Relaxed crystal structures

Y2CuS (Cmcm), relaxed in r2SCAN:
{"group": "Cmcm", "cell": {"a": 3.874, "b": 22.527, "c": 3.952}, "sites": [["Y", "4c", 0, 0.07, 0.25], ["Y", "4c", 0, 0.3142, 0.25], ["Cu", "4c", 0, 0.4633, 0.25], ["S", "4c", 0, 0.1926, 0.25]]}

Y4AgS2 (Cmcm), relaxed in r2SCAN:
{"group": "Cmcm", "cell": {"a": 3.913, "b": 12.815, "c": 13.659}, "sites": [["Y", "4a", 0, 0, 0], ["Y", "4c", 0, 0.4381, 0.25], ["Y", "8f", 0, 0.2723, 0.6195], ["Ag", "4c", 0, 0.1121, 0.25], ["S", "8f", 0, 0.3634, 0.0597]]}

YInS3 (P212121), relaxed in r2SCAN:
{"group": "P2_12_12_1", "cell": {"a": 6.515, "b": 7.058, "c": 9.614}, "sites": [["Y", "4a", 0.2134, 0.0971, 0.2308], ["In", "4a", 0.2384, 0.5016, 0.9933], ["S", "4a", 0.0452, 0.8026, 0.0871], ["S", "4a", 0.101, 0.8344, 0.44], ["S", "4a", 0.0963, 0.5567, 0.7422]]}

YInS3 (P21/m), relaxed in HSEsol:
{"group": "P2_1/m", "cell": {"a": 6.696, "b": 4.035, "c": 10.309, "beta": 103.92}, "sites": [["Y", "2e", 0.02, 0.25, 0.3336], ["In", "2e", 0.478, 0.25, 0.8218], ["S", "2e", 0.2079, 0.25, 0.5941], ["S", "2e", 0.6832, 0.25, 0.1085], ["S", "2e", 0.8051, 0.25, 0.7675]]}

YInS3 (P212121), relaxed in HSEsol:
{"group": "P2_12_12_1", "cell": {"a": 6.449, "b": 6.994, "c": 9.48}, "sites": [["Y", "4a", 0.2125, 0.0986, 0.23], ["In", "4a", 0.2392, 0.5013, 0.9927], ["S", "4a", 0.0462, 0.802, 0.087], ["S", "4a", 0.1021, 0.8354, 0.4404], ["S", "4a", 0.0957, 0.5564, 0.7417]]}

Y4AgS2 (I4/mmm), relaxed in r2SCAN:
{"group": "I4/mmm", "cell": {"a": 3.825, "c": 23.328}, "sites": [["Y", "4e", 0, 0, 0.4264], ["Y", "4e", 0, 0, 0.1919], ["Ag", "2a", 0, 0, 0], ["S", "4e", 0, 0, 0.3083]]}
